Relaxed structures from a DFT study of star-C4 adsorbed on Al-terminated RuAl(100)

They can include metastable forms and reference structures, such as a clean host or a free molecule. Learned potentials proposed many of the starting structures, and made any amorphous part.

A slab (Al48C4Ru36), relaxed in rev-vdW-DF2 with the first 48 atoms held:
88
Lattice="10.7907 0 0 -4.1503 9.9606 0 0 0 22.5" pbc="T T F"
Al 0 0 6
Al 4.15 0.83 6
Al 8.3 1.66 6
Al 1.66 2.49 6
Al 5.81 3.32 6
Al -0.83 4.15 6
Al 3.32 4.98 6
Al 7.471 5.81 6
Al 0.83 6.64 6
Al 4.98 7.471 6
Al -1.66 8.3 6
Al 2.49 9.131 6
Ru 2.075 0.415 7.496
Ru 6.225 1.245 7.496
Ru -0.415 2.075 7.496
Ru 3.735 2.905 7.496
Ru 7.886 3.735 7.496
Ru 1.245 4.565 7.496
Ru 5.395 5.395 7.496
Ru -1.245 6.225 7.496
Ru 2.905 7.056 7.496
Ru 7.055 7.886 7.496
Ru 0.415 8.716 7.496
Ru 4.565 9.546 7.496
Al 0 0 8.993
Al 4.15 0.83 8.993
Al 8.3 1.66 8.993
Al 1.66 2.49 8.993
Al 5.81 3.32 8.993
Al -0.83 4.15 8.993
Al 3.32 4.98 8.993
Al 7.471 5.81 8.993
Al 0.83 6.64 8.993
Al 4.98 7.471 8.993
Al -1.66 8.3 8.993
Al 2.49 9.131 8.993
Ru 2.075 0.415 10.489
Ru 6.225 1.245 10.489
Ru -0.415 2.075 10.489
Ru 3.735 2.905 10.489
Ru 7.886 3.735 10.489
Ru 1.245 4.565 10.489
Ru 5.395 5.395 10.489
Ru -1.245 6.225 10.489
Ru 2.905 7.056 10.489
Ru 7.055 7.886 10.489
Ru 0.415 8.716 10.489
Ru 4.565 9.546 10.489
Al 4.104 0.83 11.948
Al 3.34 4.978 11.926
Al 7.489 5.767 11.948
Al 0.82 6.658 11.926
Al 4.978 7.497 11.945
Al 2.515 9.139 11.945
Al 8.293 1.641 11.986
Al 1.671 2.491 11.979
Al 5.846 3.305 11.959
Al -0.834 4.16 11.979
Al -1.688 8.328 11.959
Al 6.626 9.946 11.986
Ru 6.185 1.208 13.494
Ru -0.387 2.118 13.48
Ru 3.725 2.901 13.501
Ru 1.284 4.624 13.466
Ru 5.431 5.354 13.473
Ru -1.245 6.215 13.501
Ru 2.916 7.072 13.475
Ru 7.037 7.834 13.494
Ru 0.363 8.733 13.473
Ru 4.607 9.608 13.59
Ru 1.905 0.44 13.734
Ru 7.974 3.588 13.734
Al 4.115 0.829 14.747
Al 3.373 5.03 14.742
Al 7.483 5.777 14.747
Al 0.855 6.708 14.742
Al 4.948 7.403 14.73
Al 2.44 9.075 14.73
Al 5.746 3.309 14.765
Al -1.645 8.237 14.765
Al 1.846 2.817 14.989
Al -0.6 4.448 14.989
C 0.625 1.429 15.285
Al 7.779 1.479 15.251
C 9.379 2.787 15.286
Al 6.674 9.41 15.251
C 9.991 1.499 15.585
C 9.175 0.274 15.887

A slab (Al48C4Ru36), relaxed in rev-vdW-DF2 with the first 48 atoms held:
88
Lattice="10.7907 0 0 -4.1503 9.9606 0 0 0 22.5" pbc="T T F"
Al 0 0 6
Al 4.15 0.83 6
Al 8.3 1.66 6
Al 1.66 2.49 6
Al 5.81 3.32 6
Al -0.83 4.15 6
Al 3.32 4.98 6
Al 7.471 5.81 6
Al 0.83 6.64 6
Al 4.98 7.471 6
Al -1.66 8.3 6
Al 2.49 9.131 6
Ru 2.075 0.415 7.496
Ru 6.225 1.245 7.496
Ru -0.415 2.075 7.496
Ru 3.735 2.905 7.496
Ru 7.886 3.735 7.496
Ru 1.245 4.565 7.496
Ru 5.395 5.395 7.496
Ru -1.245 6.225 7.496
Ru 2.905 7.056 7.496
Ru 7.055 7.886 7.496
Ru 0.415 8.716 7.496
Ru 4.565 9.546 7.496
Al 0 0 8.993
Al 4.15 0.83 8.993
Al 8.3 1.66 8.993
Al 1.66 2.49 8.993
Al 5.81 3.32 8.993
Al -0.83 4.15 8.993
Al 3.32 4.98 8.993
Al 7.471 5.81 8.993
Al 0.83 6.64 8.993
Al 4.98 7.471 8.993
Al -1.66 8.3 8.993
Al 2.49 9.131 8.993
Ru 2.075 0.415 10.489
Ru 6.225 1.245 10.489
Ru -0.415 2.075 10.489
Ru 3.735 2.905 10.489
Ru 7.886 3.735 10.489
Ru 1.245 4.565 10.489
Ru 5.395 5.395 10.489
Ru -1.245 6.225 10.489
Ru 2.905 7.056 10.489
Ru 7.055 7.886 10.489
Ru 0.415 8.716 10.489
Ru 4.565 9.546 10.489
Al 4.135 0.84 11.997
Al 8.288 1.683 11.976
Al 1.682 2.475 11.971
Al 5.81 3.321 11.987
Al -0.853 4.165 11.971
Al 3.333 4.958 11.977
Al 7.486 5.8 11.997
Al 0.804 6.644 11.977
Al 4.994 7.461 11.96
Al -1.66 8.3 11.987
Al 2.476 9.139 11.96
Al -4.124 9.958 11.976
Ru 2.894 7.039 13.421
Ru 4.575 9.561 13.418
Ru 6.24 1.247 13.535
Ru -0.418 2.071 13.461
Ru 1.247 4.568 13.46
Ru 5.381 5.394 13.536
Ru 7.051 7.9 13.536
Ru 0.419 8.701 13.536
Ru 2.047 0.416 13.584
Ru 3.723 2.931 13.583
Ru 7.897 3.709 13.584
Ru -1.217 6.224 13.584
Al 4.164 0.821 14.793
Al 1.617 2.518 14.794
Al 5.81 3.32 14.818
Al -0.788 4.122 14.794
Al 7.456 5.82 14.793
Al 4.966 7.482 14.784
Al -1.66 8.3 14.818
Al 2.506 9.122 14.784
Al 10.729 0.014 14.953
Al 8.337 1.609 14.953
Al 3.284 5.029 14.954
Al 0.889 6.625 14.954
C 2.647 6.668 15.933
C 4.82 9.928 15.93
C 3.376 7.761 16.41
C 4.092 8.837 16.417
